Relaxed structures from a DFT study of an O vacancy near the interface of amorphous SiO2 on amorphous InGaZnO4 (model 2)

They can include metastable forms and reference structures, such as a clean host or a free molecule. Learned potentials proposed many of the starting structures, and made any amorphous part.

A reaction's end (Ga20H2In20O149Si35Zn20, charge +2), relaxed in HSE06:
246
Lattice="11 0 0 0 11 0 0 0 26.7144" pbc="T T T"
O 1.361 7 0.024
In 0.011 9.15 0.15
Zn 8.904 1.096 0.219
O 6.881 1.32 0.245
O 3.611 9.131 0.165
Zn 10.616 3.421 0.53
O 7.242 3.837 0.477
O 6.699 6.769 0.653
O 6.907 9.348 0.923
Zn 5.814 10.899 0.911
O 9.72 10.592 1.064
Ga 2.564 10.574 1.171
Zn 2.809 7.669 1.288
Zn 0.13 6.302 1.518
O 9.95 7.896 1.476
O 9.385 2.373 1.742
Zn 2.241 2.659 1.652
O 3.999 6.242 1.696
O 1.508 9.186 1.824
O 4.244 0.022 1.905
O 0.845 4.167 1.886
O 9.111 5.436 1.892
O 1.642 0.914 2.176
In 8.584 9.218 2.325
Zn 10.542 0.805 2.441
In 8.07 3.689 2.544
In 5.827 6.437 2.515
H 5.886 2.373 2.919
O 1.456 6.784 2.92
H 6.103 1.673 3.11
O 3.269 3.364 3.083
In 2.922 5.376 3.268
O 7.523 7.473 3.4
O 6.489 4.67 3.465
Ga 9.015 6.271 3.597
Ga 4.571 10.184 3.556
Ga 1.529 8.52 3.659
O 3.493 8.709 3.714
O 6.393 10.216 3.743
O 8.998 10.737 3.671
In 0.243 3.753 3.841
O 0.151 1.768 4.149
Zn 1.892 0.82 4.269
O 9.293 4.336 4.29
Zn 4.246 2.366 4.353
O 4.517 6.257 4.411
O 3.861 0.516 4.643
O 10.145 7.159 4.625
O 0.956 10.048 4.607
Ga 7.559 0.063 4.963
Zn 10.262 0.254 5.13
O 1.551 4.802 5.144
Zn 6.846 8.352 5.088
Ga 5.782 5.049 5.249
Ga 3.707 7.703 5.449
O 1.799 7.824 5.555
O 4.51 3.697 5.712
O 8.721 1.358 5.755
O 5.071 8.948 5.916
O 8.112 9.522 6.015
O 6.575 6.632 6.118
O 2.276 1.984 6.159
In 0.214 6.455 6.225
O 6.289 0.896 6.312
Ga 2.684 3.786 6.268
O 7.101 4.163 6.301
In 9.104 3.326 6.385
Ga 1.14 9.524 6.466
In 4.484 10.912 6.632
O 0.077 0.044 6.898
O 3.905 6.702 7.039
O 9.542 5.33 7.07
Zn 6.192 2.733 7.299
Ga 7.748 5.784 7.273
O 2.743 9.893 7.29
Ga 0.93 1.567 7.409
O 10.915 3.093 7.423
O 10.844 8.425 7.434
Zn 5.525 7.68 7.543
Ga 8.997 8.897 7.517
Zn 8.029 0.641 7.566
O 2.725 4.21 8.023
O 8.076 2.47 8.182
O 1.012 6.178 8.228
O 8.181 7.427 8.242
Ga 2.925 6.079 8.438
O 4.432 0.652 8.616
O 8.441 10.188 8.72
Zn 0.093 4.506 8.777
Zn 3.35 2.567 8.909
O 5.383 3.121 8.993
O 7.167 5.296 9.009
O 5.413 8.832 9.004
O 1.686 1.493 9.075
Ga 0.607 7.904 9.249
In 3.506 9.753 9.238
O 2.529 7.784 9.574
O 4.208 5.871 9.806
Ga 8.67 6.246 9.776
Ga 8.62 2.784 9.895
Ga 5.649 4.707 9.91
O 9.956 1.539 10.144
O 0.491 9.643 10.057
Zn 9.785 10.583 10.086
O 9.476 4.466 10.169
O 10.235 7.19 10.21
In 5.285 1.407 10.446
In 6.873 8.93 10.436
Ga 0.691 1.985 10.522
O 1.017 3.821 10.806
O 3.707 2.688 10.87
O 7.348 2.176 11.116
O 3.441 10.594 11.103
Ga 3.682 7.099 11.186
O 7.812 7.129 11.164
O 6.044 10.688 11.315
O 8.632 9.74 11.514
Ga 2.7 3.92 11.682
O 5.935 4.768 11.725
In 1.528 10.127 11.783
Zn 10.544 4.678 11.944
O 5.292 7.928 11.873
O 0.899 1.125 12.111
O 2.99 5.678 12.241
In 9.603 7.967 12.245
O 2.689 8.269 12.311
In 7.56 0.405 12.49
Zn 6.896 3.409 12.699
O 10.754 6.343 12.79
In 6.669 6.411 12.798
In 4.317 9.667 12.822
Zn 1.422 7.07 13.211
O 0.276 9.071 13.303
O 2.525 3.441 13.44
O 6.154 1.853 13.495
O 10.309 3.471 13.604
O 8.051 4.737 13.572
O 8.134 7.581 13.821
O 2.407 10.486 13.821
O 8.961 0.671 13.851
In 0.909 2.113 13.913
O 5.588 10.499 14.173
In 3.419 5.074 14.291
O 5.235 6.218 14.397
Si 1.102 9.852 14.505
Si 9.152 4.086 14.598
Si 5.584 1.006 14.767
O 0.137 0.066 15.007
O 2.135 6.508 15.07
O 4.129 1.547 15.228
Si 9.498 10.948 15.156
O 8.97 9.45 15.341
O 8.307 2.986 15.429
Si 8.141 8.082 15.363
O 3.996 8.231 15.6
O 1.615 2.452 15.743
Si 5.266 7.229 15.702
O 9.845 4.993 15.765
O 6.571 8.136 15.782
O 1.406 8.904 15.764
O 6.572 1.144 16.047
Si 2.497 7.761 16.054
Si 3.136 2.403 16.152
O 3.827 3.984 16.166
O 9.15 0.738 16.504
Si 7.968 1.826 16.495
O 8.816 7.189 16.5
O 5.051 6.214 16.941
Si 9.385 5.812 17.093
Si 4.644 4.73 17.419
O 2.534 7.477 17.621
O 3.161 1.927 17.678
O 5.935 3.876 17.756
O 8.248 5.032 17.93
O 7.965 2.387 18
O 10.544 6.172 18.159
O 0.752 0.768 18.442
Si 7.38 3.798 18.483
O 3.691 4.79 18.69
Si 2.031 1.744 18.81
Si 2.576 7.889 19.184
O 1.423 3.158 19.29
O 9.88 9.761 19.292
O 2.976 9.431 19.416
Si 10.867 0.035 19.596
Si 10.859 6.526 19.714
O 1.142 7.493 19.779
O 2.913 1.045 19.979
O 3.663 7.031 19.993
O 7.274 3.796 20.081
Si 3.806 5.446 20.173
O 9.932 1.109 20.394
O 0.119 5.121 20.495
O 9.713 7.408 20.459
Si 2.574 10.562 20.51
Si 9.319 8.967 20.631
Si 1.265 3.985 20.666
O 0.979 10.49 20.655
O 5.238 5.246 20.819
O 2.645 4.751 21.043
O 7.735 9.013 21.015
Si 6.512 4.443 21.343
Si 9.414 0.56 21.832
O 0.997 2.881 21.823
O 9.847 9.952 21.874
O 3.242 10.38 21.942
O 7.799 0.492 21.983
O 7.492 5.487 22.059
O 5.965 3.286 22.325
Si 7.292 9.957 22.281
O 5.706 9.802 22.387
O 10.057 1.502 22.975
Si 4.43 10.562 22.986
Si 0.474 2.253 23.196
O 4.872 1.081 23.278
O 9.697 4.956 23.358
Si 8.331 5.845 23.375
O 8.934 7.357 23.369
Si 5.336 2.576 23.599
O 7.891 9.649 23.777
O 1.386 1.193 24.049
O 3.984 3.297 24.195
O 0.497 3.45 24.283
O 0.991 5.995 24.35
Si 8.939 8.59 24.41
O 3.913 9.916 24.373
Si 10.821 4.884 24.48
O 7.491 5.529 24.691
O 6.446 2.651 24.793
O 3.223 7.367 24.92
O 10.338 9.13 24.938
Si 4.045 8.688 25.39
Si 2.114 6.323 25.462
O 5.629 8.344 25.471
Si 1.188 1.248 25.66
Si 3.482 3.466 25.707
O 8.223 7.995 25.794
O 2.832 4.918 25.925
O 10.213 4.922 26.02
O 10.746 1.76 26.204
O 2.346 2.362 26.265
O 1.54 10.814 26.318
Si 6.323 2.765 26.396
Si 6.796 8.155 26.535
In 8.263 5.617 26.551
O 4.737 3.094 26.705
